Relaxed structures: amorphous Si60Mg40 oxynitride with 46% N

A learned potential made each cell by melting and quenching, and DFT then relaxed it at 0 K.

A cell of the glass, with its volume free (Mg17N26O30Si26), relaxed in r2SCAN+rVV10:
99
Lattice="10.4224 0 0 0 10.4224 0 0 0 10.4224" pbc="T T T"
N 1.368 6.223 0.197
O 3.864 7.995 0.183
O 5.101 2.94 0.489
Si 1.239 2.37 0.556
O 9.303 7.5 0.706
Mg 10.082 10.108 0.682
O 2.734 2.999 0.756
Mg 8.58 3.162 0.846
Si 5.863 4.404 0.808
O 6.673 10.099 1.238
O 4.683 5.416 1.363
Mg 2.865 9.364 1.43
O 1.043 0.952 1.469
N 3.965 0.741 1.587
Si 3.984 2.421 1.639
N 0.233 3.32 1.599
O 8.89 1.434 1.809
Mg 0.953 5.316 2.036
Si 5.393 0.124 2.2
N 6.899 3.887 2.165
Si 10.345 1.842 2.419
Si 9.127 7.724 2.383
N 7.467 7.574 2.585
N 9.746 9.308 2.566
Mg 7.934 0.104 2.842
Si 4.228 5.52 2.926
O 5.125 9.094 2.934
O 2.354 8.529 3.004
N 9.89 6.37 3.056
N 4.324 3.426 3.169
Mg 7.433 5.612 3.181
N 6.16 1.163 3.321
N 2.599 5.663 3.254
Si 6.13 2.877 3.471
Si 6.145 7.894 3.54
N 5.365 6.37 3.867
N 0.133 1.227 3.964
Si 10.177 9.963 4.064
O 1.641 3.174 4.433
Si 2.447 8.843 4.531
Si 3.253 3.331 4.68
Si 9.726 6.328 4.743
O 8.656 10.108 4.74
O 8.416 5.222 4.853
Si 2.281 5.983 4.871
O 0.911 9.326 4.997
Mg 5.389 10.398 4.995
N 6.493 8.591 5.104
O 3.46 9.979 5.051
Si 0.437 2.322 5.243
N 6.579 3.228 5.156
O 0.731 5.74 5.382
O 9.407 3.033 5.541
N 3.984 2.188 5.599
O 3.247 4.79 5.589
N 2.871 7.464 5.589
N 9.222 7.622 5.632
Si 8.073 8.848 5.711
Si 8.05 3.915 5.764
Mg 5.231 7.243 5.95
Mg 2.758 0.756 6.368
Si 5.448 2.429 6.398
N 1.058 1.758 6.688
N 5.98 0.843 6.818
O 8.398 9.47 7.197
Si 2.954 8.082 7.266
Mg 10.172 8.424 7.255
N 7.821 4.381 7.419
O 1.735 9.175 7.441
Mg 3.708 4.95 7.491
O 5.509 6.029 7.484
N 4.525 8.731 7.556
N 5.193 3.435 7.779
Si 5.05 10.318 7.923
O 10.376 3.896 8.016
Si 1.124 2.706 8.056
Si 6.261 4.687 8.147
Mg 7.85 0.668 8.177
O 2.388 3.761 8.333
O 3.651 0.742 8.363
N 2.778 6.755 8.369
Si 8.854 3.795 8.663
Mg 1.042 5.454 8.687
O 10.047 7.078 8.732
Mg 1.875 10.357 8.985
Mg 5.14 7.332 9.125
O 8.401 2.337 9.167
Mg 3.929 2.595 9.169
O 6.095 10.363 9.208
N 1.039 1.751 9.444
N 6.378 5.106 9.796
Mg 8.05 6.445 9.922
O 6.825 7.953 9.859
O 8.581 10.008 9.884
O 9.008 4.709 9.998
Si 2.516 7.36 10.009
Si 0.226 7.452 10.219
Si 7.093 9.492 10.19
N 1.316 8.802 10.255

A cell of the glass, with its volume free (Mg18N26O31Si26), relaxed in r2SCAN+rVV10:
101
Lattice="10.5173 0 0 0 10.5173 0 0 0 10.5173" pbc="T T T"
O 0.952 5.424 0.041
O 2.491 3.262 0.193
O 8.897 8.404 0.406
Si 3.578 1.976 0.504
N 10.077 3.223 0.606
O 0.899 8.598 0.7
O 4.805 9.617 0.795
N 5.979 4.522 0.955
N 7.491 1.827 1.144
Mg 9.476 5.176 1.051
N 6.054 7.295 1.185
O 9.986 0.508 1.281
Si 9.237 1.943 1.296
Mg 1.266 6.836 1.438
Mg 1.339 10.427 1.451
O 3.125 6.384 1.769
Si 5.68 8.757 1.893
Si 6.319 5.819 1.985
Mg 8.769 9.533 2
N 3.951 2.35 2.093
Mg 3.327 4.27 2.126
Mg 7.319 3.535 2.346
O 6.865 9.706 2.425
N 7.918 5.588 2.589
O 10.442 6.182 2.68
O 9.053 2.401 2.951
Mg 6.628 1.026 3.147
N 2.528 0.108 3.153
N 5.011 5.534 3.217
N 4.583 8.346 3.204
Si 3.828 6.764 3.253
Si 3.6 1.452 3.401
O 1.753 4.036 3.457
Si 9.038 6.412 3.578
O 8.856 8.092 3.652
O 9.572 10.398 3.726
O 4.89 0.424 3.879
Si 3.747 9.682 3.863
N 6.344 3.204 4.117
Si 9.458 1.477 4.245
Mg 0.917 5.59 4.422
Si 5.665 4.693 4.532
N 2.797 6.617 4.588
N 0.893 8.657 4.631
Si 1.606 3.023 4.718
Si 9.828 9.04 4.657
N 0.419 1.881 4.844
N 3.159 2.199 4.91
N 7.911 1.218 5.064
Mg 1.63 0.237 5.221
O 6.708 5.759 5.152
N 9.457 5.971 5.188
Si 2.207 8.014 5.373
N 3.435 9.266 5.468
Si 7.059 2.666 5.598
O 4.496 4.415 5.746
Mg 5.496 8.719 5.669
O 1.5 4.141 5.996
Si 8.054 5.411 6.088
Si 4.196 2.805 6.153
N 9.351 9.402 6.288
O 5.649 2.177 6.444
N 8.023 3.752 6.443
Si 8.088 0.158 6.485
Mg 3.619 6.062 6.557
N 6.585 9.978 6.796
O 5.098 7.283 6.885
O 2.101 7.58 6.968
Mg 9.54 7.458 7.112
N 1.413 0.119 7.273
N 7.828 6.532 7.349
O 3.187 2.798 7.479
Mg 2.952 9.335 7.475
N 9.026 1.062 7.563
Si 1.924 3.932 7.591
Si 10.297 10.47 7.608
Si 6.29 6.844 7.921
Mg 9 2.983 8.099
O 2.616 5.292 8.075
Si 6.159 9.864 8.397
N 0.761 3.281 8.618
O 4.485 10.008 8.629
Mg 1.913 1.434 8.671
Mg 1.731 6.829 8.855
O 10.437 7.487 8.898
O 6.477 8.305 8.897
N 5.698 5.744 9.053
O 10.245 9.986 9.198
O 7.152 3.159 9.32
O 6.816 0.411 9.423
O 3.175 8.159 9.727
Si 6.719 4.696 9.938
O 8.177 5.451 10.14
Si 10.247 8.628 10.055
Si 3.722 9.687 10.114
Si 6.605 1.838 10.202
O 4.976 2.042 10.187
Mg 7.525 7.304 10.249
Si 0.905 3.776 10.275
N 2.725 0.549 10.441
Mg 4.479 6.618 10.473

A cell of the glass, with its volume free (Mg17N26O30Si26), relaxed in r2SCAN+rVV10:
99
Lattice="10.4243 0 0 0 10.4243 0 0 0 10.4243" pbc="T T T"
O 9.137 4.258 0.026
Mg 7.442 3.234 0.1
O 5.206 5.472 0.05
Si 8.402 0.739 0.474
O 9.663 10.174 0.458
O 4.296 0.195 0.714
Si 6.799 8.47 0.933
N 6.936 10.223 0.95
Si 4.475 6.597 1.047
O 1.704 8.911 1.008
Si 1.67 2.416 1.11
O 3.099 3.14 1.075
N 8.179 7.534 1.223
N 5.989 2.527 1.313
Mg 10.151 8.558 1.401
Si 5.605 0.821 1.479
Si 9.605 3.824 1.535
N 8.911 2.156 1.572
O 0.807 3.726 1.677
N 5.416 7.809 1.825
Mg 2.82 10.121 1.974
O 1.565 1.304 2.373
N 9.313 5.264 2.445
O 4.124 5.886 2.503
Mg 2.624 4.521 2.724
Si 8.194 6.628 2.672
N 5.388 0.962 3.149
Si 6.089 2.563 3.11
Si 8.88 1.631 3.239
Si 5.325 6.832 3.372
N 8.731 10.407 3.572
O 1.477 5.995 3.719
N 6.873 6.308 3.667
Si 10.296 5.888 3.77
N 9.345 7.425 3.768
O 10.18 2.442 3.922
O 0.717 9.175 3.859
N 3.275 9.722 3.855
Si 1.354 1.962 3.983
N 7.57 2.457 3.98
O 5.123 3.547 3.984
N 2.54 3.094 4.138
Si 9.559 9.132 4.272
Si 4.644 0.071 4.392
O 4.571 6.903 4.859
O 5.859 9.539 4.927
Si 1.927 9.707 4.865
Mg 7.19 0.545 4.981
Si 3.965 2.908 5.042
O 9.725 5.046 5.029
N 1.353 0.875 5.301
Mg 2.488 6.824 5.334
Mg 8.555 3.493 5.509
Mg 8.127 6.425 5.464
N 4.439 1.295 5.638
O 9.195 9.295 5.89
Mg 5.289 5.368 6.077
N 2.09 8.644 6.157
Mg 5.356 8.288 6.273
N 4.094 3.886 6.376
O 7.144 4.957 6.361
O 7.362 1.411 6.83
Mg 0.204 5.1 6.821
Si 1.371 1.528 6.924
O 2.106 5.702 6.905
O 9.67 6.838 6.862
N 7.259 7.914 7.049
Si 8.958 8.219 7.181
Si 4.248 0.792 7.313
N 1.454 3.177 7.275
Si 2.749 4.23 7.271
Si 2.715 9.316 7.547
N 9.18 3.896 7.556
N 4.438 9.469 7.621
Mg 8.764 0.349 7.694
N 2.568 0.633 7.73
O 0.044 1.072 7.785
Si 7.763 4.626 7.852
N 5.079 6.516 7.898
Si 6.774 1.927 8.283
Si 6.559 7.192 8.396
O 9.343 9.083 8.468
N 5.172 1.492 8.601
O 6.684 3.599 8.634
Mg 10.316 2.84 8.789
O 3.411 4.451 8.86
O 7.639 5.982 8.885
O 1.883 8.761 8.891
Si 4.185 5.865 9.158
N 8.001 1.467 9.409
Mg 0.589 10.382 9.408
Mg 5.167 9.945 9.463
O 6.325 8.213 9.734
Mg 4.429 2.97 10.107
O 1.038 1.838 10.19
Mg 9.129 6.25 10.224
Si 1.834 7.81 10.243
N 3.283 6.902 10.277
O 0.43 7.038 10.405

A cell of the glass, with its volume free (Mg18N26O31Si26), relaxed in r2SCAN+rVV10:
101
Lattice="10.4448 0 0 0 10.4448 0 0 0 10.4448" pbc="T T T"
Mg 0.613 1.115 0.028
N 3.171 7.198 0.018
Si 8.07 10.164 0.193
Si 6.55 4.817 0.336
N 3.328 4.131 0.448
O 0.129 3.223 0.497
Si 3.203 0.413 0.627
O 7.921 3.934 0.569
Mg 9.793 8.144 0.583
Mg 6.235 1.789 0.798
N 9.507 10.231 1.116
Mg 9.511 4.842 1.159
O 6.737 10.316 1.225
N 2.168 1.488 1.462
Si 3.717 7.898 1.498
O 3.685 9.548 1.506
Mg 1.736 3.568 1.698
O 5.896 5.173 1.79
O 5.361 7.884 2.001
O 0.87 5.352 2.227
Mg 4.549 3.94 2.333
Si 6.34 9.202 2.343
O 5.244 2.077 2.588
O 10.14 8.082 2.643
Si 9.828 9.718 2.709
O 7.636 8.401 2.788
Mg 6.801 6.525 2.857
N 2.937 7.365 2.878
O 1.033 10.025 2.905
Si 1.857 0.99 2.991
O 8.432 5.316 2.96
Si 2.143 5.821 3.243
O 5.492 9.988 3.497
O 0.708 2.005 3.583
N 3.191 4.59 3.577
Mg 9.835 6.419 3.727
Si 4.878 1.103 3.799
Mg 1.407 8.313 3.796
N 3.164 0.784 4.075
N 9.256 0.031 4.241
O 8.807 2.82 4.221
Mg 4.42 8.06 4.195
Si 8.099 4.342 4.284
Si 9.885 1.67 4.538
O 1.163 6.452 4.476
N 6.486 4.061 4.562
Mg 4.668 5.19 4.94
O 6.065 7.022 4.883
O 9.133 7.831 5.27
N 5.566 1.448 5.351
O 1.534 9.38 5.431
N 9.066 5.142 5.485
Si 2.776 10.403 5.536
Si 8.708 9.439 5.55
O 3.48 6.792 5.724
Si 6.14 3.076 5.926
N 4.187 9.44 5.885
N 7.009 9.335 6.013
O 10.427 2.009 6.081
Mg 1.642 5.773 6.224
Si 5.638 10.417 6.238
Si 6.584 7.647 6.338
Si 9.114 6.523 6.448
Mg 9.151 3.499 6.704
N 2.038 3.79 6.657
N 4.996 4.14 6.673
O 2.444 0.986 6.783
Si 3.784 7.959 6.821
O 7.366 2.753 7.002
O 9.393 9.849 6.968
Si 1.37 2.281 7.084
Mg 0.667 8.776 7.148
N 0.086 6.728 7.34
Si 3.523 3.944 7.428
N 7.717 6.887 7.392
O 5.289 7.551 7.38
O 5.635 0.238 7.824
N 2.566 8.232 7.849
Mg 7.644 10.217 8.091
Mg 5.614 5.544 8.183
Mg 3.788 0.675 8.509
O 3.655 2.687 8.467
O 3.615 5.323 8.451
O 9.397 3.955 8.553
N 0.898 2.168 8.684
Si 0.145 6.469 9.034
Mg 7.719 2.999 9.12
Si 7.802 7.124 9.31
Si 0.349 3.621 9.354
N 1.201 5.198 9.472
Si 2.351 8.453 9.477
O 0.753 7.966 9.632
N 7.956 8.825 9.63
O 7.846 1.07 9.727
N 6.513 6.214 9.825
N 2.351 10.107 9.803
N 5.819 3.548 9.866
Si 4.252 2.969 9.999
Si 2.845 5.48 9.957
N 9.223 6.439 10.025
N 4.436 1.334 10.43

A cell of the glass, with its volume free (Mg17N26O30Si26), relaxed in r2SCAN+rVV10:
99
Lattice="10.5523 0 0 0 10.5523 0 0 0 10.5523" pbc="T T T"
O 0.41 2.44 0.027
Mg 2.739 7.192 0.031
Si 8.486 9.523 0.08
N 4.401 1.023 0.396
Mg 10.425 7.099 0.466
O 1.099 0.002 0.605
Si 5.859 8.922 0.759
Si 4.462 4.577 1.093
O 1.428 8.027 1.241
Mg 7.792 4.73 1.324
N 3.266 3.365 1.391
N 3.834 6.121 1.416
N 6.56 7.467 1.383
N 9.104 6.281 1.735
N 8.764 9.257 1.769
Si 1.536 9.551 1.806
Si 4.335 0.392 1.944
Mg 0.426 2.681 2.034
O 5.884 4.919 2.021
Si 5.311 6.58 2.156
Si 8.156 7.642 2.173
O 5.617 9.899 2.219
O 0.733 4.69 2.331
O 3.04 9.996 2.282
O 9.529 1.408 2.479
Si 9.902 5.34 2.932
Mg 2.347 5.704 2.887
Si 9.537 10.368 2.885
Si 3.213 2.797 3.044
O 4.352 1.582 3.107
O 8.861 4.057 3.123
N 0.571 9.794 3.175
O 1.804 2.078 3.388
N 5.119 7.181 3.745
N 7.966 7.671 3.807
O 3.507 4.189 3.852
O 2.435 7.395 4.007
Mg 8.636 2.239 4.121
Mg 6.827 9.65 4.051
O 10.425 6.24 4.217
Mg 0.641 8.133 4.389
N 8.629 10.478 4.375
Mg 1.827 0.41 4.612
Si 6.694 7.193 4.673
Si 3.809 7.929 4.665
O 3.714 9.563 5.068
Mg 4.496 5.125 5.229
O 7.282 2.454 5.59
Si 9.634 10.469 5.701
O 9.985 1.584 5.805
N 6.422 5.888 5.796
N 6.394 8.519 5.774
N 0.595 9.646 5.892
Mg 10.154 5.792 6.039
O 5.332 0.888 6.079
O 9.39 4.075 6.23
N 4.027 7.147 6.161
Mg 7.422 4.271 6.363
Si 4.02 10.524 6.444
N 2.745 1.053 6.495
Si 5.723 7.244 6.711
O 3.34 4.806 6.827
Si 6.432 1.846 6.857
Si 9.974 2.761 6.946
O 1.294 6.452 6.935
Si 2.947 6.344 7.224
O 9.175 9.944 7.25
O 0.941 3.022 7.486
Mg 7.234 9.354 7.533
Si 0.336 9.724 7.609
O 9.405 6.567 7.692
Si 2.007 1.702 7.841
N 6.126 3.355 7.761
O 4.367 9.651 7.858
N 6.953 0.766 8.062
O 9.068 2.422 8.233
Mg 4.17 3.829 8.177
N 6.115 7.57 8.311
Si 0.354 6.798 8.351
N 0.905 0.543 8.494
O 0.64 8.422 8.495
N 3.38 6.945 8.702
Si 4.565 8.123 8.895
Si 8.125 1.393 9.138
N 2.86 2.565 9.066
Mg 7.877 6.726 9.098
Mg 5.356 0.163 9.405
Si 6.515 3.68 9.423
Mg 1.101 3.924 9.501
N 0.806 5.912 9.675
O 7.409 4.969 9.858
N 9.207 0.389 9.999
O 8.981 8.081 10.01
Si 0.287 0.886 10.084
O 7.328 2.437 10.15
N 4.952 3.841 10.169
N 6.878 9.742 10.287
Si 3.757 2.469 10.51
N 4.421 8.68 10.467

A cell of the glass, with its volume free (Mg17N26O30Si26), relaxed in r2SCAN+rVV10:
99
Lattice="10.4752 0 0 0 10.4752 0 0 0 10.4752" pbc="T T T"
N 7.594 5.735 0.083
Si 6.43 6.928 0.101
O 7.229 8.355 0.184
O 4.531 10.095 0.252
O 10.257 8.088 0.361
Si 3.158 3.145 0.522
O 3.856 4.668 0.547
O 2.992 7.104 0.452
N 9.971 1.307 0.76
N 7.27 1.458 0.863
N 1.981 0.226 1.038
Si 8.557 0.398 0.953
Si 0.378 4.424 1.031
N 1.541 3.115 1.203
O 9.235 4.014 1.185
Si 3.625 0.442 1.273
Si 4.01 6.08 1.379
O 5.466 6.74 1.404
N 4.103 2.11 1.523
Si 8.124 5.292 1.589
Si 0.889 1.469 1.654
Si 9.692 8.201 1.908
Mg 1.756 7.006 2.019
N 8.782 9.637 2.162
Mg 7.2 2.519 2.548
N 0.738 5.307 2.467
N 8.922 6.643 2.48
O 7.168 4.508 2.64
N 0.688 8.412 2.827
N 3.363 5.988 2.937
O 3.92 0.172 2.958
Mg 2.039 9.971 3.156
O 0.814 1.104 3.274
Si 4.157 1.852 3.258
Mg 2.194 4.289 3.467
Si 10.038 5.829 3.584
Si 8.512 10.089 3.811
N 5.669 2.186 4.029
N 8.178 1.307 4.066
O 5.173 7.576 4.108
N 3.025 2.603 4.178
N 6.851 9.676 4.218
O 9.33 4.621 4.372
Mg 7.408 5.334 4.447
Si 4.146 6.352 4.406
Si 0.471 8.437 4.505
Si 6.64 0.836 4.736
O 5.191 5.035 4.679
O 0.055 6.842 4.863
Si 6.361 8.255 4.948
N 9.596 9.378 4.933
Mg 0.595 0.589 5.239
Mg 8.948 2.843 5.184
Si 5.59 3.533 5.24
O 7.478 7.102 5.315
N 1.809 9.21 5.259
O 2.334 4.482 5.628
Si 2.901 2.915 5.839
N 3.201 6.828 5.762
N 7.183 3.684 5.853
N 6.036 0.686 6.321
Mg 9.04 7.883 6.315
O 9.865 1.662 6.434
N 4.539 3.071 6.544
Si 2.677 8.361 6.513
O 5.835 8.539 6.485
N 1.966 1.892 6.751
Si 2.195 5.762 6.774
O 0.609 5.208 7.211
Si 5.298 9.912 7.34
Si 5.629 1.964 7.381
O 1.685 7.438 7.547
Si 0.51 1.73 7.602
Si 7.257 4.058 7.561
Mg 6.478 7.03 7.631
N 3.661 9.309 7.605
O 6.129 5.185 7.775
O 8.74 4.602 8.094
O 3.013 5.342 8.127
N 8.358 7.839 8.197
Mg 2.832 0.84 8.333
O 4.76 0.944 8.323
O 0.859 0.413 8.498
N 6.727 2.693 8.458
Mg 4.5 4.255 8.536
Si 10.359 4.5 8.451
O 0.008 2.885 8.684
O 6.361 9.736 8.672
Si 7.742 9.001 9.216
Mg 1.953 6.41 9.34
O 5.411 7.131 9.325
O 3.335 2.717 9.463
Mg 4.14 8.547 9.613
Mg 9.22 6.736 9.718
O 8.713 10.163 9.837
N 0.344 5.258 9.942
Mg 5.891 0.959 10.005
Mg 8.551 2.635 10.15
Mg 0.319 10.096 10.164
